Relaxed structures from a DFT study of the reaction GeH4(g) → GeH3* + H* (dissociative adsorption) at neighbouring atoms of two dimers in one row (bare Ge and bare Ge) on clean Si(001)-2×1

They can include metastable forms and reference structures, such as a clean host or a free molecule. Learned potentials proposed many of the starting structures, and made any amorphous part.

A slab (Ge3H36Si110), relaxed in r2SCAN+rVV10 with the first 64 atoms held:
149
Lattice="15.3748 0 0 0 15.3748 0 0 0 25" pbc="T T F"
H 1.922 0.789 6
H 5.766 0.789 6
H 9.609 0.789 6
H 13.453 0.789 6
H 1.922 3.055 6
H 5.766 3.055 6
H 9.609 3.055 6
H 13.453 3.055 6
H 1.922 4.633 6
H 5.766 4.633 6
H 9.609 4.633 6
H 13.453 4.633 6
H 1.922 6.899 6
H 5.766 6.899 6
H 9.609 6.899 6
H 13.453 6.899 6
H 1.922 8.476 6
H 5.766 8.476 6
H 9.609 8.476 6
H 13.453 8.476 6
H 1.922 10.742 6
H 5.766 10.742 6
H 9.609 10.742 6
H 13.453 10.742 6
H 1.922 12.32 6
H 5.766 12.32 6
H 9.609 12.32 6
H 13.453 12.32 6
H 1.922 14.586 6
H 5.766 14.586 6
H 9.609 14.586 6
H 13.453 14.586 6
Si 1.922 1.922 6.968
Si 5.766 1.922 6.968
Si 9.609 1.922 6.968
Si 13.453 1.922 6.968
Si 1.922 5.766 6.968
Si 5.766 5.766 6.968
Si 9.609 5.766 6.968
Si 13.453 5.766 6.968
Si 1.922 9.609 6.968
Si 5.766 9.609 6.968
Si 9.609 9.609 6.968
Si 13.453 9.609 6.968
Si 1.922 13.453 6.968
Si 5.766 13.453 6.968
Si 9.609 13.453 6.968
Si 13.453 13.453 6.968
Si 0 1.922 8.327
Si 3.844 1.922 8.327
Si 7.687 1.922 8.327
Si 11.531 1.922 8.327
Si 0 5.766 8.327
Si 3.844 5.766 8.327
Si 7.687 5.766 8.327
Si 11.531 5.766 8.327
Si 0 9.609 8.327
Si 3.844 9.609 8.327
Si 7.687 9.609 8.327
Si 11.531 9.609 8.327
Si 0 13.453 8.327
Si 3.844 13.453 8.327
Si 7.687 13.453 8.327
Si 11.531 13.453 8.327
Si 3.908 0.001 9.681
Si 7.672 -0.001 9.688
Si 11.59 -0.001 9.684
Si 15.359 0.001 9.684
Si 3.861 3.843 9.685
Si 7.625 3.845 9.685
Si 11.546 3.842 9.682
Si 15.311 3.843 9.68
Si 3.909 7.687 9.681
Si 7.673 7.689 9.689
Si 11.591 7.688 9.684
Si 15.359 7.687 9.683
Si 3.863 11.531 9.685
Si 7.625 11.53 9.686
Si 11.547 11.532 9.682
Si 15.313 11.532 9.678
Si 1.954 0.001 10.94
Si 1.89 3.844 10.94
Si 9.582 3.844 10.944
Si 1.954 7.687 10.938
Si 1.892 11.531 10.938
Si 9.583 11.529 10.944
Si 9.64 7.695 10.953
Si 9.638 15.367 10.952
Si 5.791 0.001 11.141
Si 13.481 0.002 11.137
Si 5.736 3.843 11.144
Si 13.424 3.841 11.133
Si 5.793 7.688 11.143
Si 13.481 7.685 11.135
Si 5.737 11.532 11.146
Si 13.426 11.533 11.129
Si 1.919 1.922 12.268
Si 9.607 1.921 12.271
Si 1.918 5.767 12.267
Si 9.611 5.765 12.269
Si 1.92 9.609 12.266
Si 9.606 9.621 12.283
Si 9.603 13.441 12.281
Si 1.92 13.453 12.266
Si 13.449 1.923 12.544
Si 13.443 5.76 12.538
Si 13.448 9.614 12.53
Si 13.454 13.453 12.538
Si 5.764 1.921 12.554
Si 5.764 5.765 12.553
Si 5.766 9.607 12.553
Si 5.765 13.458 12.553
Si 3.733 1.814 13.806
Si 11.425 1.82 13.801
Si 0.1 2.03 13.799
Si 7.791 2.026 13.809
Si 7.805 5.636 13.777
Si 0.093 5.65 13.791
Si 3.732 5.872 13.805
Si 11.43 5.888 13.805
Si 3.734 9.505 13.804
Si 11.442 9.495 13.805
Si 0.093 9.722 13.787
Si 7.798 9.738 13.791
Si 0.101 13.345 13.795
Si 7.785 13.355 13.815
Si 11.436 13.545 13.799
Si 3.733 13.562 13.805
Si 0.977 0 14.535
Si 8.686 0 14.523
Si 2.844 3.843 14.536
Si 10.546 3.856 14.528
Si 0.955 7.686 14.517
Si 2.842 11.534 14.535
Si 10.573 11.519 14.55
Ge 8.628 7.688 14.706
Si 8.322 3.846 15.246
Si 3.17 7.689 15.247
Si 10.909 15.369 15.249
Si 3.2 0 15.262
Si 0.619 3.844 15.259
Si 11.01 7.691 15.326
Si 0.615 11.529 15.255
Ge 8.281 11.534 15.394
H 8.019 7.67 16.543
H 5.898 6.403 16.642
H 5.902 8.936 16.701
Ge 6.562 7.657 17.172
H 6.795 7.621 18.673

A slab (Ge3H36Si110), relaxed in r2SCAN+rVV10 with the first 64 atoms held:
149
Lattice="15.3748 0 0 0 15.3748 0 0 0 25" pbc="T T F"
H 1.922 0.789 6
H 5.766 0.789 6
H 9.609 0.789 6
H 13.453 0.789 6
H 1.922 3.055 6
H 5.766 3.055 6
H 9.609 3.055 6
H 13.453 3.055 6
H 1.922 4.633 6
H 5.766 4.633 6
H 9.609 4.633 6
H 13.453 4.633 6
H 1.922 6.899 6
H 5.766 6.899 6
H 9.609 6.899 6
H 13.453 6.899 6
H 1.922 8.476 6
H 5.766 8.476 6
H 9.609 8.476 6
H 13.453 8.476 6
H 1.922 10.742 6
H 5.766 10.742 6
H 9.609 10.742 6
H 13.453 10.742 6
H 1.922 12.32 6
H 5.766 12.32 6
H 9.609 12.32 6
H 13.453 12.32 6
H 1.922 14.586 6
H 5.766 14.586 6
H 9.609 14.586 6
H 13.453 14.586 6
Si 1.922 1.922 6.968
Si 5.766 1.922 6.968
Si 9.609 1.922 6.968
Si 13.453 1.922 6.968
Si 1.922 5.766 6.968
Si 5.766 5.766 6.968
Si 9.609 5.766 6.968
Si 13.453 5.766 6.968
Si 1.922 9.609 6.968
Si 5.766 9.609 6.968
Si 9.609 9.609 6.968
Si 13.453 9.609 6.968
Si 1.922 13.453 6.968
Si 5.766 13.453 6.968
Si 9.609 13.453 6.968
Si 13.453 13.453 6.968
Si 0 1.922 8.327
Si 3.844 1.922 8.327
Si 7.687 1.922 8.327
Si 11.531 1.922 8.327
Si 0 5.766 8.327
Si 3.844 5.766 8.327
Si 7.687 5.766 8.327
Si 11.531 5.766 8.327
Si 0 9.609 8.327
Si 3.844 9.609 8.327
Si 7.687 9.609 8.327
Si 11.531 9.609 8.327
Si 0 13.453 8.327
Si 3.844 13.453 8.327
Si 7.687 13.453 8.327
Si 11.531 13.453 8.327
Si 3.908 0.001 9.681
Si 7.672 -0.001 9.688
Si 11.59 -0.001 9.684
Si 15.359 0.001 9.684
Si 3.861 3.843 9.685
Si 7.625 3.845 9.685
Si 11.546 3.842 9.682
Si 15.311 3.843 9.68
Si 3.909 7.687 9.681
Si 7.673 7.689 9.689
Si 11.591 7.689 9.684
Si 15.359 7.687 9.683
Si 3.863 11.531 9.686
Si 7.625 11.53 9.686
Si 11.547 11.532 9.682
Si 15.313 11.532 9.678
Si 1.954 0.001 10.939
Si 1.89 3.844 10.94
Si 9.583 3.844 10.944
Si 1.954 7.687 10.938
Si 1.892 11.531 10.939
Si 9.583 11.529 10.944
Si 9.64 7.695 10.952
Si 9.638 15.366 10.953
Si 5.791 0.001 11.141
Si 13.481 0.002 11.137
Si 5.736 3.843 11.144
Si 13.423 3.841 11.133
Si 5.793 7.688 11.143
Si 13.481 7.685 11.135
Si 5.737 11.532 11.146
Si 13.426 11.534 11.129
Si 1.919 1.922 12.268
Si 9.606 1.921 12.271
Si 1.918 5.767 12.267
Si 9.611 5.764 12.268
Si 1.92 9.608 12.266
Si 9.607 9.621 12.283
Si 9.603 13.441 12.281
Si 1.92 13.453 12.266
Si 13.449 1.923 12.545
Si 13.443 5.759 12.537
Si 13.447 9.614 12.53
Si 13.454 13.453 12.538
Si 5.764 1.921 12.553
Si 5.764 5.766 12.554
Si 5.766 9.607 12.554
Si 5.765 13.458 12.553
Si 3.734 1.814 13.806
Si 11.424 1.819 13.801
Si 0.1 2.029 13.8
Si 7.79 2.027 13.809
Si 0.091 5.649 13.791
Si 7.806 5.636 13.776
Si 3.732 5.873 13.805
Si 11.429 5.887 13.805
Si 3.733 9.505 13.804
Si 11.442 9.495 13.805
Si 0.092 9.723 13.786
Si 7.798 9.737 13.791
Si 0.101 13.345 13.796
Si 7.785 13.355 13.815
Si 11.435 13.546 13.799
Si 3.733 13.562 13.805
Si 0.978 0 14.537
Si 8.684 0.001 14.524
Si 2.845 3.843 14.535
Si 10.544 3.855 14.527
Si 0.951 7.687 14.516
Si 2.842 11.534 14.535
Si 10.572 11.518 14.55
Ge 8.63 7.687 14.708
Si 8.32 3.847 15.248
Si 3.166 7.689 15.246
Si 10.907 15.369 15.248
Si 3.202 0 15.263
Si 0.62 3.844 15.259
Si 11.012 7.691 15.327
Si 0.615 11.529 15.255
Ge 8.28 11.533 15.394
H 8.015 7.666 16.545
H 5.89 6.403 16.556
H 5.897 8.938 16.632
Ge 6.534 7.653 17.12
H 6.708 7.607 18.628

A slab (Ge3H38Si110), relaxed in r2SCAN+rVV10 with the first 64 atoms held:
151
Lattice="15.3748 0 0 0 15.3748 0 0 0 25" pbc="T T F"
H 1.922 0.789 6
H 5.766 0.789 6
H 9.609 0.789 6
H 13.453 0.789 6
H 1.922 3.055 6
H 5.766 3.055 6
H 9.609 3.055 6
H 13.453 3.055 6
H 1.922 4.633 6
H 5.766 4.633 6
H 9.609 4.633 6
H 13.453 4.633 6
H 1.922 6.899 6
H 5.766 6.899 6
H 9.609 6.899 6
H 13.453 6.899 6
H 1.922 8.476 6
H 5.766 8.476 6
H 9.609 8.476 6
H 13.453 8.476 6
H 1.922 10.742 6
H 5.766 10.742 6
H 9.609 10.742 6
H 13.453 10.742 6
H 1.922 12.32 6
H 5.766 12.32 6
H 9.609 12.32 6
H 13.453 12.32 6
H 1.922 14.586 6
H 5.766 14.586 6
H 9.609 14.586 6
H 13.453 14.586 6
Si 1.922 1.922 6.968
Si 5.766 1.922 6.968
Si 9.609 1.922 6.968
Si 13.453 1.922 6.968
Si 1.922 5.766 6.968
Si 5.766 5.766 6.968
Si 9.609 5.766 6.968
Si 13.453 5.766 6.968
Si 1.922 9.609 6.968
Si 5.766 9.609 6.968
Si 9.609 9.609 6.968
Si 13.453 9.609 6.968
Si 1.922 13.453 6.968
Si 5.766 13.453 6.968
Si 9.609 13.453 6.968
Si 13.453 13.453 6.968
Si 0 1.922 8.327
Si 3.844 1.922 8.327
Si 7.687 1.922 8.327
Si 11.531 1.922 8.327
Si 0 5.766 8.327
Si 3.844 5.766 8.327
Si 7.687 5.766 8.327
Si 11.531 5.766 8.327
Si 0 9.609 8.327
Si 3.844 9.609 8.327
Si 7.687 9.609 8.327
Si 11.531 9.609 8.327
Si 0 13.453 8.327
Si 3.844 13.453 8.327
Si 7.687 13.453 8.327
Si 11.531 13.453 8.327
Si 3.903 0.003 9.678
Si 7.675 0.002 9.687
Si 11.59 0 9.686
Si 15.354 0 9.686
Si 3.865 3.843 9.686
Si 7.631 3.844 9.688
Si 11.546 3.842 9.686
Si 15.315 3.841 9.678
Si 3.903 7.685 9.68
Si 7.663 7.688 9.682
Si 11.582 7.689 9.685
Si 15.355 7.687 9.684
Si 3.863 11.531 9.685
Si 7.637 11.529 9.686
Si 11.555 11.531 9.682
Si 15.316 11.532 9.679
Si 1.951 0.001 10.939
Si 1.893 3.843 10.938
Si 1.949 7.687 10.938
Si 9.624 7.698 10.947
Si 1.893 11.532 10.941
Si 9.595 11.52 10.947
Si 9.585 3.848 10.957
Si 9.639 15.372 10.956
Si 5.789 0.01 11.13
Si 5.742 3.846 11.146
Si 13.43 3.834 11.132
Si 5.786 7.68 11.138
Si 13.474 7.689 11.136
Si 5.744 11.53 11.136
Si 13.433 11.537 11.136
Si 13.478 15.372 11.146
Si 1.922 1.922 12.266
Si 9.612 1.923 12.29
Si 1.919 5.765 12.265
Si 9.575 5.777 12.263
Si 1.92 9.608 12.265
Si 9.608 9.609 12.277
Si 9.643 13.442 12.26
Si 1.919 13.455 12.268
Si 13.466 5.756 12.528
Si 5.756 9.606 12.538
Si 13.455 9.613 12.538
Si 5.748 13.464 12.527
Si 5.765 1.922 12.555
Si 13.454 1.92 12.553
Si 5.772 5.762 12.56
Si 13.443 13.453 12.556
Si 7.791 13.441 13.738
Si 3.734 1.815 13.804
Si 11.436 1.803 13.828
Si 0.108 2.027 13.804
Si 7.787 2.036 13.826
Si 0.106 5.652 13.802
Si 7.809 5.683 13.801
Si 11.428 5.794 13.75
Si 3.735 5.874 13.798
Si 3.735 9.501 13.798
Si 7.793 9.613 13.759
Si 11.421 9.608 13.775
Si 0.103 9.715 13.796
Si 0.102 13.348 13.801
Si 11.408 13.505 13.802
Si 3.735 13.567 13.801
Si 8.722 0.038 14.541
Si 2.849 3.846 14.536
Si 10.502 3.806 14.544
Si 0.985 7.685 14.532
Si 2.857 11.534 14.532
Si 0.994 15.373 14.538
Ge 8.369 7.666 15.022
Si 10.813 7.689 15.004
Ge 8.418 11.536 15.048
Si 10.867 11.546 14.996
Si 10.936 15.343 15.249
Si 3.219 0.002 15.269
Si 0.625 3.84 15.269
Si 8.289 3.86 15.251
Si 3.21 7.687 15.258
Si 0.633 11.531 15.25
H 11.386 7.657 16.38
H 11.399 11.531 16.39
H 7.837 7.691 16.462
H 5.847 11.496 17.009
Ge 7.356 11.627 17.216
H 7.648 12.967 17.883
H 7.831 10.493 18.118

A slab (Ge3H36Si110), relaxed in r2SCAN+rVV10 with the first 64 atoms held:
149
Lattice="15.3748 0 0 0 15.3748 0 0 0 25" pbc="T T F"
H 1.922 0.789 6
H 5.766 0.789 6
H 9.609 0.789 6
H 13.453 0.789 6
H 1.922 3.055 6
H 5.766 3.055 6
H 9.609 3.055 6
H 13.453 3.055 6
H 1.922 4.633 6
H 5.766 4.633 6
H 9.609 4.633 6
H 13.453 4.633 6
H 1.922 6.899 6
H 5.766 6.899 6
H 9.609 6.899 6
H 13.453 6.899 6
H 1.922 8.476 6
H 5.766 8.476 6
H 9.609 8.476 6
H 13.453 8.476 6
H 1.922 10.742 6
H 5.766 10.742 6
H 9.609 10.742 6
H 13.453 10.742 6
H 1.922 12.32 6
H 5.766 12.32 6
H 9.609 12.32 6
H 13.453 12.32 6
H 1.922 14.586 6
H 5.766 14.586 6
H 9.609 14.586 6
H 13.453 14.586 6
Si 1.922 1.922 6.968
Si 5.766 1.922 6.968
Si 9.609 1.922 6.968
Si 13.453 1.922 6.968
Si 1.922 5.766 6.968
Si 5.766 5.766 6.968
Si 9.609 5.766 6.968
Si 13.453 5.766 6.968
Si 1.922 9.609 6.968
Si 5.766 9.609 6.968
Si 9.609 9.609 6.968
Si 13.453 9.609 6.968
Si 1.922 13.453 6.968
Si 5.766 13.453 6.968
Si 9.609 13.453 6.968
Si 13.453 13.453 6.968
Si 0 1.922 8.327
Si 3.844 1.922 8.327
Si 7.687 1.922 8.327
Si 11.531 1.922 8.327
Si 0 5.766 8.327
Si 3.844 5.766 8.327
Si 7.687 5.766 8.327
Si 11.531 5.766 8.327
Si 0 9.609 8.327
Si 3.844 9.609 8.327
Si 7.687 9.609 8.327
Si 11.531 9.609 8.327
Si 0 13.453 8.327
Si 3.844 13.453 8.327
Si 7.687 13.453 8.327
Si 11.531 13.453 8.327
Si 3.9 0.003 9.676
Si 7.671 0.001 9.684
Si 11.588 0 9.686
Si 15.354 0.001 9.686
Si 3.862 3.843 9.685
Si 7.629 3.845 9.686
Si 11.545 3.842 9.686
Si 15.316 3.842 9.678
Si 3.903 7.685 9.678
Si 7.667 7.688 9.686
Si 11.582 7.689 9.688
Si 15.357 7.687 9.684
Si 3.863 11.532 9.683
Si 7.641 11.528 9.689
Si 11.555 11.53 9.684
Si 15.316 11.533 9.679
Si 1.95 0.001 10.939
Si 1.892 3.843 10.94
Si 1.951 7.686 10.94
Si 1.894 11.532 10.939
Si 9.582 3.845 10.953
Si 9.628 7.692 10.957
Si 9.6 11.515 10.957
Si 9.635 15.369 10.952
Si 5.785 0.012 11.126
Si 13.477 0 11.145
Si 5.738 3.846 11.142
Si 13.43 3.834 11.13
Si 5.785 7.68 11.136
Si 13.476 7.688 11.136
Si 5.743 11.531 11.134
Si 13.434 11.539 11.135
Si 1.923 1.922 12.267
Si 9.605 1.918 12.281
Si 1.924 5.764 12.267
Si 9.572 5.769 12.273
Si 1.923 9.609 12.265
Si 9.605 9.603 12.295
Si 9.64 13.441 12.264
Si 1.921 13.454 12.267
Si 5.763 1.923 12.55
Si 13.473 5.757 12.528
Si 5.751 9.607 12.534
Si 13.469 9.614 12.535
Si 5.744 13.467 12.522
Si 13.453 1.923 12.553
Si 5.769 5.761 12.555
Si 13.449 13.456 12.555
Si 7.783 13.448 13.733
Si 3.736 1.818 13.805
Si 11.426 1.817 13.814
Si 0.108 2.029 13.804
Si 7.783 2.041 13.818
Si 0.111 5.654 13.803
Si 7.799 5.675 13.799
Si 11.441 5.795 13.758
Si 3.739 5.872 13.802
Si 3.736 9.501 13.799
Si 7.778 9.613 13.762
Si 11.449 9.614 13.783
Si 0.111 9.72 13.8
Si 0.106 13.347 13.801
Si 11.418 13.528 13.8
Si 3.735 13.568 13.802
Si 0.993 0 14.538
Si 8.713 0.044 14.536
Si 2.851 3.846 14.539
Si 10.493 3.819 14.54
Si 0.988 7.688 14.534
Si 2.86 11.534 14.534
Si 10.846 11.559 14.936
Ge 8.346 7.661 15.018
Si 10.791 7.692 14.959
Ge 8.407 11.54 15.041
Si 10.927 15.364 15.242
Si 3.217 0.004 15.267
Si 0.627 3.842 15.266
Si 8.277 3.858 15.254
Si 3.212 7.687 15.259
Si 0.636 11.534 15.258
H 7.828 7.682 16.462
H 5.872 11.535 17.046
Ge 7.386 11.641 17.226
H 7.717 12.976 17.884
H 7.867 10.498 18.111
